Relaxed surfaces of MgOs2O6 (P321)

Miller indices refer to the conventional cell with roughly a = 8.6 Å, c = 4.5 Å. A slab's termination, or an adsorbate's site, needn't be the most stable one. Unless it was free, the lattice is the bulk crystal's, which may come from another functional.

A (10-10) slab (6 Mg, 36 O and 12 Os atoms, net moment 0.2 μB), relaxed in r2SCAN:
54
Lattice="4.3429 0 0 0 8.5931 0 0 0 28.6243" pbc="T T F"
O 1.842 1.833 7.011
O 0.805 7.31 7.093
O 1.22 4.485 7.493
Mg 2.131 0.011 7.995
Os 0.225 5.924 8.044
Os 2.157 3.009 8.291
O 3.417 4.253 8.79
O 3.157 7.033 8.873
O 3.267 1.419 8.991
O 1.055 2.77 9.769
O 0.989 5.71 9.803
O 1.097 8.484 9.771
Os 4.33 1.271 10.595
Mg 4.286 4.242 10.612
Os 2.166 7.04 10.584
O 3.289 2.726 11.411
O 3.26 8.479 11.356
O 3.277 5.73 11.489
O 1.131 1.437 12.183
O 1.127 7.068 12.239
O 1.041 4.292 12.308
Os 2.165 2.862 12.999
Os 0 5.736 13.137
Mg 2.19 8.556 13.082
O 3.214 4.29 13.819
O 3.256 1.487 13.88
O 3.257 7.101 13.989
O 1.086 2.805 14.636
O 1.086 5.784 14.745
O 1.129 8.587 14.805
Os 0 1.439 15.487
Mg 2.153 4.259 15.542
Os 2.178 7.158 15.626
O 3.302 8.588 16.316
O 3.216 2.772 16.385
O 3.212 5.733 16.442
O 1.065 1.433 17.136
O 1.053 7.023 17.213
O 1.083 4.183 17.268
Os 2.177 2.743 18.04
Os 0.013 5.568 18.03
Mg 0.057 8.538 18.012
O 3.354 1.413 18.821
O 3.246 4.187 18.853
O 3.287 7.066 18.856
O 1.076 5.715 19.634
O 1.186 2.737 19.751
O 0.926 8.55 19.834
Os 2.186 7.306 20.333
Os 4.118 1.627 20.58
Mg 2.212 4.307 20.63
O 3.123 0.188 21.132
O 3.537 3.013 21.531
O 2.501 6.129 21.613

A (11-21) slab (12 Mg, 72 O and 24 Os atoms, net moment 0.2 μB), relaxed in r2SCAN with the first 42 atoms held:
108
Lattice="9.6281 0 0 -1.8757 9.4437 0 0 0 26.5356" pbc="T T F"
O 2.396 1.615 11.287
O 8.305 4.756 11.274
O 4.398 7.951 11.338
Os 6.549 3.954 11.48
Os 2.602 7.194 11.48
Os 0.643 0.783 11.57
O 0.921 6.225 11.714
O 4.795 3.125 11.763
O 6.686 9.341 11.813
Os 4.178 1.298 11.988
Os 0.459 4.351 11.988
Os 6.137 7.475 12.081
O 5.741 5.58 12.219
O 1.873 8.839 12.209
O -0.022 2.483 12.271
Mg 3.918 4.772 12.528
O 5.901 0.82 12.799
O 7.885 7.011 12.808
O 2.131 3.899 12.867
O 3.076 6.464 13.237
O 1.088 0.128 13.342
O 6.942 3.354 13.299
O 3.382 1.611 13.74
O -0.345 4.75 13.734
O 5.368 7.952 13.799
Mg 1.054 9.103 14.042
Mg 8.74 2.828 14.069
O 4.355 4.001 14.341
O 0.635 7.142 14.328
O 8.233 0.894 14.393
Os 6.437 0.137 14.535
Os -1.12 6.34 14.535
Os 2.602 3.17 14.624
O 6.754 5.511 14.817
O 2.88 8.611 14.768
O 0.892 2.284 14.867
Os 6.137 3.684 15.043
Os 2.418 6.737 15.043
Os 0.343 0.418 15.135
O 5.708 1.782 15.263
O 1.937 4.869 15.325
O 7.7 7.966 15.273
O 4.902 4.642 7.304
O 1.097 7.833 7.25
O 5.232 0.031 7.467
O 7.026 6.366 7.519
O 1.306 3.236 7.651
Mg 6.77 4.409 7.894
Mg 2.965 7.558 7.936
O 6.417 2.344 8.125
O 2.451 5.555 8.246
O -1.436 8.572 8.272
Os 4.705 1.416 8.468
O 8.568 3.809 8.527
Os 0.72 4.697 8.526
Os 6.517 7.727 8.547
O 2.891 0.69 8.628
O 4.714 6.943 8.653
Os 0.345 8.28 8.823
Os 4.195 4.994 8.938
Os 8.113 1.952 9.014
O 7.704 0.059 9.123
O 3.801 3.112 9.106
O -0.1 6.411 9.133
Mg 1.986 2.293 9.341
O 5.94 4.586 9.746
O 2.047 7.86 9.744
O 0.182 1.507 9.804
O 1.138 3.993 10.205
O 5.034 0.95 10.262
O 6.904 7.17 10.299
O 7.306 2.322 10.687
O 3.395 5.591 10.723
O -0.467 8.695 10.684
Mg 6.805 0.398 11.017
Mg -0.865 6.749 10.992
Mg 5.916 7.148 15.583
O 7.839 3.194 15.845
O 4.139 6.281 15.864
O 0.248 9.436 15.861
O -0.637 5.736 16.328
O 5.035 8.803 16.29
O 3.119 2.472 16.378
O 5.356 3.991 16.799
O 1.666 7.146 16.808
O 9.244 0.917 16.86
Mg 5.017 2.034 17.241
Mg 1.145 5.222 17.242
O 0.642 3.302 17.489
O 6.342 6.348 17.492
Os 0.881 8.756 17.505
O 4.536 0.062 17.601
Os 4.558 5.587 17.588
Os 8.489 2.55 17.698
O 6.796 1.506 17.902
O 2.911 4.655 17.985
Os 8.216 6.036 18.012
O -0.878 7.953 17.955
Os 2.46 2.732 18.114
Os 4.575 9.022 18.11
O 7.79 4.189 18.252
O 1.962 0.864 18.408
O 4.041 7.226 18.369
Mg 0.056 0.131 18.679
O 0.127 5.802 18.916
O 4.002 2.506 18.998
O 6.02 8.824 19.139
O 9.036 1.911 19.293
